Relaxed surfaces of Sb2Te3 (P-3c1)

Miller indices refer to the conventional cell with roughly a = 11.3 Å, c = 21.8 Å. A slab's termination, or an adsorbate's site, needn't be the most stable one. Unless it was free, the lattice is the bulk crystal's, which may come from another functional.

A (0001) slab (28 Sb and 42 Te atoms), relaxed in r2SCAN+D4:
70
Lattice="11.2992 0 0 -5.6496 9.7854 0 0 0 32.6293" pbc="T T F"
Te 4.846 0.936 7.149
Te 8.066 3.729 7.149
Te 4.037 5.121 7.149
Te 0.796 2.328 7.152
Te 0 6.524 7.156
Te -4.032 7.932 7.152
Te 3.236 9.311 7.152
Sb 2.429 0.459 8.849
Sb 9.687 1.875 8.849
Sb 5.65 3.262 8.816
Sb 1.602 4.652 8.848
Sb -2.422 6.072 8.848
Sb 4.832 7.452 8.849
Sb 0.82 8.847 8.848
Te 0 0 10.845
Te -0.82 4.201 10.825
Te 2.421 6.975 10.825
Te -1.601 8.395 10.825
Te 7.268 1.401 10.854
Te 3.229 2.791 10.854
Te 6.452 5.594 10.854
Sb 4.844 0.94 12.845
Sb 0.81 2.34 12.81
Sb 8.063 3.725 12.845
Sb 4.042 5.121 12.845
Sb -4.029 7.914 12.81
Sb 3.218 9.317 12.81
Sb 0 6.524 12.875
Te 2.41 0.503 14.507
Te 9.659 1.836 14.507
Te 4.88 7.447 14.507
Te 5.65 3.262 14.56
Te 1.6 4.669 14.553
Te -2.407 6.065 14.553
Te 0.806 8.837 14.553
Te 6.456 0.948 18.076
Te -0.769 2.339 18.122
Te 3.243 3.72 18.076
Te 7.25 5.117 18.076
Te 0 6.524 18.069
Te 4.009 7.95 18.122
Te -3.24 9.282 18.122
Sb 8.868 0.468 19.819
Sb 1.621 1.872 19.819
Sb 5.65 3.262 19.754
Sb -1.608 4.665 19.784
Sb 2.414 6.061 19.784
Sb 6.46 7.446 19.819
Sb -0.806 8.845 19.784
Te 0 0 21.784
Te 4.048 1.391 21.804
Te 8.071 2.81 21.804
Te 0.803 4.191 21.775
Te 4.83 5.584 21.804
Te -2.421 6.995 21.775
Te 1.619 8.385 21.775
Sb 6.47 0.939 23.781
Sb -0.818 2.333 23.781
Sb 3.228 3.713 23.781
Sb 7.251 5.134 23.781
Sb 0 6.524 23.813
Sb 4.038 7.911 23.781
Sb -3.22 9.327 23.781
Te 8.885 0.474 25.477
Te 1.617 1.854 25.477
Te 5.65 3.262 25.474
Te -1.613 4.665 25.48
Te 2.416 6.056 25.48
Te 6.446 7.458 25.477
Te -0.803 8.85 25.48
